Relaxed surfaces of Pt3Cr3Be3Ru4V (P4mm)

Miller indices refer to the conventional cell with roughly a = 2.9 Å, c = 21.6 Å. A slab's termination, or an adsorbate's site, needn't be the most stable one. Unless it was free, the lattice is the bulk crystal's, which may come from another functional.

A (001) slab (6 Be, 6 Cr, 6 Pt, 8 Ru and 2 V atoms), relaxed in r2SCAN with the first 16 atoms held:
28
Lattice="4.0265 0 0 0 4.0265 0 0 0 34.3844" pbc="T T F"
V 0 0 11.546
V 2.013 2.013 11.546
Ru 2.013 0 13.049
Ru 0 2.013 13.049
Be 0 0 14.407
Be 2.013 2.013 14.407
Ru 2.013 0 15.779
Ru 0 2.013 15.779
Cr 0 0 17.286
Cr 2.013 2.013 17.286
Ru 2.013 0 18.794
Ru 0 2.013 18.794
Be 0 0 20.196
Be 2.013 2.013 20.196
Pt 2.013 0 21.572
Pt 0 2.013 21.572
Pt 2.013 0 7.383
Pt 0 2.013 7.383
Be 0 0 8.611
Be 2.013 2.013 8.611
Ru 2.013 0 10.073
Ru 0 2.013 10.073
Cr 0 0 23.438
Cr 2.013 2.013 23.438
Pt 2.013 0 25.27
Pt 0 2.013 25.27
Cr 0 0 27.062
Cr 2.013 2.013 27.062

A (001) slab (6 Be, 6 Cr, 6 Pt, 8 Ru and 2 V atoms), relaxed in r2SCAN with the first 16 atoms held:
28
Lattice="4.0265 0 0 0 4.0265 0 0 0 34.3843" pbc="T T F"
Pt 2.013 0 12.812
Pt 0 2.013 12.812
Be 0 0 14.191
Be 2.013 2.013 14.191
Ru 2.013 0 15.591
Ru 0 2.013 15.591
V 0 0 17.078
V 2.013 2.013 17.078
Ru 2.013 0 18.582
Ru 0 2.013 18.582
Be 0 0 19.939
Be 2.013 2.013 19.939
Ru 2.013 0 21.311
Ru 0 2.013 21.311
Cr 0 0 22.818
Cr 2.013 2.013 22.818
Cr 0 0 7.319
Cr 2.013 2.013 7.319
Pt 2.013 0 9.112
Pt 0 2.013 9.112
Cr 0 0 10.943
Cr 2.013 2.013 10.943
Ru 2.013 0 24.312
Ru 0 2.013 24.312
Be 0 0 25.771
Be 2.013 2.013 25.771
Pt 2.013 0 26.998
Pt 0 2.013 26.998
